Relaxed structures: Im-3m Mo(100) on Pmn21 Cu2MgSiS4(110)

6 cells of Mo(100) on 1 of Cu2MgSiS4(110), with [001] along [001]; the film is strained by +4.3% and −2.3% in the plane and −0.5% along its normal. The learned potential PET-MAD placed the film on the substrate, for up to three pairs of terminations. DFT then relaxed up to 6 Å on each side of the interface, with the rest of the substrate held and the rest of the film rigid, and the same atoms of each slab alone.

The interface (16 Cu, 8 Mg, 48 Mo, 32 S and 8 Si atoms), relaxed in r2SCAN+rVV10:
112
Lattice="6.1539 0 0 0 9.8552 0 0 0 43.2" pbc="T T F"
S 3.647 2.237 6.561
S 0.833 4.789 7.083
Mg 5.863 2.689 7.329
Cu 2.945 4.131 7.505
S 3.761 8.83 7.688
Si 3.096 0.908 8.141
S 0.938 0.838 8.215
Cu 5.838 8.843 8.361
S 4.085 5.454 8.888
Si 0.078 5.375 8.976
S 0.879 7.3 9.393
Cu 3.183 7.523 9.433
S 3.843 1.63 10.061
Cu 6.133 1.809 10.078
S 0.669 3.972 10.508
Mg 3.134 3.938 10.57
Mg 0.043 8.143 11.525
S 3.764 8.082 11.557
Cu 3.069 0.379 11.864
S 0.801 0.579 11.9
Cu 6.146 4.706 12.571
S 3.878 4.773 12.763
Si 3.124 6.746 13.098
S 0.987 6.677 13.179
S 4.064 1.295 13.712
Si 0.047 1.226 13.794
S 0.801 3.199 14.128
Cu 3.069 3.266 14.32
S 3.878 7.393 14.991
Cu 6.146 7.592 15.027
S 0.685 9.76 15.347
Mg 3.137 9.698 15.42
Mg 0.06 3.992 16.335
S 3.762 3.93 16.408
Cu 3.069 6.097 16.728
S 0.801 6.297 16.764
Cu 6.146 0.568 17.435
S 3.878 0.636 17.627
S 0.987 2.539 18.043
Si 3.124 2.609 17.961
S 4.064 7.013 18.576
Si 0.047 6.944 18.657
S 0.801 8.917 18.992
Cu 3.069 8.984 19.184
S 3.878 3.255 19.855
Cu 6.146 3.455 19.891
S 0.702 5.627 20.186
Mg 3.155 5.559 20.282
Mg 6.099 9.729 21.153
S 3.688 9.603 21.349
Cu 2.991 1.935 21.54
S 0.705 2.124 21.659
Cu 6.118 6.591 22.099
S 3.889 6.324 22.469
S 0.971 8.445 22.995
Si 3.25 8.287 23.099
S 3.93 2.808 23.45
S 0.667 4.871 23.492
Si 6.148 2.864 23.679
Mg 2.104 0.812 23.919
Cu 5.219 6.812 24.517
Cu 2.263 3.644 24.658
S 5.284 0.364 24.98
S 2.218 6.83 25.14
Mo 3.664 8.631 25.696
Mo 0.681 8.567 25.777
Mo 0.612 2.017 25.958
Mo 3.766 1.988 25.958
Mo 0.591 5.197 25.97
Mo 3.798 5.26 26.066
Mo 2.216 0.332 27.395
Mo 2.199 3.625 27.44
Mo 5.271 3.605 27.441
Mo 5.282 6.95 27.403
Mo 5.281 0.31 27.469
Mo 2.204 6.919 27.516
Mo 0.665 1.987 29.044
Mo 3.732 1.981 29.044
Mo 0.658 8.561 28.997
Mo 3.74 8.567 28.999
Mo 0.655 5.271 29.054
Mo 3.737 5.282 29.06
Mo 2.198 0.341 30.545
Mo 5.277 0.339 30.55
Mo 5.273 6.924 30.545
Mo 2.2 3.625 30.562
Mo 5.275 3.623 30.562
Mo 2.197 6.922 30.562
Mo 0.657 1.986 32.149
Mo 3.734 1.986 32.149
Mo 0.657 5.271 32.149
Mo 3.734 5.271 32.149
Mo 0.657 8.556 32.149
Mo 3.734 8.556 32.149
Mo 2.198 0.345 33.673
Mo 5.275 0.345 33.673
Mo 2.198 3.63 33.673
Mo 5.275 3.63 33.673
Mo 2.198 6.915 33.673
Mo 5.275 6.915 33.673
Mo 0.66 1.986 35.324
Mo 3.737 1.986 35.324
Mo 0.66 5.271 35.324
Mo 3.737 5.271 35.324
Mo 0.66 8.556 35.324
Mo 3.737 8.556 35.324
Mo 2.204 0.347 36.657
Mo 5.281 0.347 36.657
Mo 2.204 3.632 36.657
Mo 5.281 3.632 36.657
Mo 2.204 6.918 36.657
Mo 5.281 6.918 36.657

The slab of Pmn21 Cu2MgSiS4(110) alone (16 Cu, 8 Mg, 32 S and 8 Si atoms), relaxed in r2SCAN+rVV10:
64
Lattice="6.1539 0 0 0 9.8552 0 0 0 32" pbc="T T F"
S 3.647 2.237 6.681
S 0.833 4.789 7.203
Mg 5.863 2.689 7.449
Cu 2.945 4.131 7.626
S 3.761 8.83 7.808
S 0.938 0.838 8.336
Si 3.096 0.908 8.262
Cu 5.838 8.843 8.481
S 4.085 5.454 9.008
Si 0.078 5.375 9.096
S 0.879 7.3 9.514
Cu 3.183 7.523 9.553
S 3.843 1.63 10.181
Cu 6.133 1.809 10.198
S 0.669 3.972 10.628
Mg 3.134 3.938 10.69
Mg 0.043 8.143 11.645
S 3.764 8.082 11.678
Cu 3.069 0.379 11.985
S 0.801 0.579 12.02
Cu 6.146 4.706 12.692
S 3.878 4.773 12.883
Si 3.124 6.746 13.218
S 0.987 6.677 13.299
S 4.064 1.295 13.833
Si 0.047 1.226 13.914
S 0.801 3.199 14.249
Cu 3.069 3.266 14.44
S 3.878 7.393 15.112
Cu 6.146 7.592 15.147
Mg 3.137 9.698 15.54
S 0.685 9.76 15.468
S 3.762 3.93 16.528
Mg 0.06 3.992 16.456
Cu 3.069 6.097 16.848
S 0.801 6.297 16.884
Cu 6.146 0.568 17.555
S 3.878 0.636 17.747
Si 3.124 2.609 18.082
S 0.987 2.539 18.163
S 4.064 7.013 18.697
Si 0.047 6.944 18.778
S 0.801 8.917 19.112
Cu 3.069 8.984 19.304
S 3.878 3.255 19.976
Cu 6.146 3.455 20.011
S 0.68 5.618 20.326
Mg 3.116 5.551 20.361
Mg 0.055 9.74 21.305
S 3.739 9.708 21.381
Cu 3.045 2.038 21.779
S 0.769 2.196 21.806
Cu 0.069 6.214 22.445
S 3.937 6.385 22.505
Si 3.153 8.319 22.918
S 1.001 8.25 23.009
S 4.032 2.965 23.644
Cu 2.796 4.804 23.55
Si 0.04 2.919 23.724
S 0.696 4.861 24.154
Cu 6.02 9.552 24.409
Mg 2.793 1.151 24.571
S 3.902 8.906 24.814
S 0.579 1.609 25.329

The strained slab of Im-3m Mo(100) alone (48 Mo atoms), relaxed in r2SCAN+rVV10:
48
Lattice="6.1539 0 0 0 9.8552 0 0 0 24" pbc="T T F"
Mo 0.648 1.736 6.691
Mo 3.744 2.224 6.691
Mo 3.727 5.049 6.714
Mo 0.658 5.434 6.712
Mo 3.734 8.381 6.712
Mo 0.666 8.767 6.714
Mo 2.208 0.332 8.09
Mo 5.261 0.328 8.091
Mo 2.184 3.628 8.09
Mo 5.285 3.632 8.091
Mo 2.196 6.908 8.078
Mo 5.273 6.908 8.078
Mo 0.658 1.955 9.704
Mo 3.735 2.006 9.705
Mo 0.658 5.282 9.723
Mo 3.734 5.255 9.702
Mo 3.734 8.533 9.723
Mo 0.658 8.561 9.702
Mo 2.201 0.337 11.221
Mo 5.267 0.337 11.221
Mo 2.19 3.623 11.221
Mo 5.277 3.623 11.222
Mo 2.195 6.908 11.223
Mo 5.272 6.908 11.223
Mo 0.656 1.98 12.814
Mo 3.734 1.98 12.814
Mo 0.656 5.265 12.814
Mo 3.734 5.265 12.814
Mo 0.656 8.55 12.814
Mo 3.734 8.55 12.814
Mo 2.197 0.339 14.337
Mo 5.274 0.339 14.337
Mo 2.197 3.624 14.337
Mo 5.274 3.624 14.337
Mo 2.197 6.91 14.337
Mo 5.274 6.91 14.337
Mo 0.659 1.981 15.989
Mo 3.736 1.981 15.989
Mo 0.659 5.266 15.989
Mo 3.736 5.266 15.989
Mo 0.659 8.551 15.989
Mo 3.736 8.551 15.989
Mo 2.203 0.342 17.322
Mo 5.28 0.342 17.322
Mo 2.203 3.627 17.322
Mo 5.28 3.627 17.322
Mo 2.203 6.912 17.322
Mo 5.28 6.912 17.322
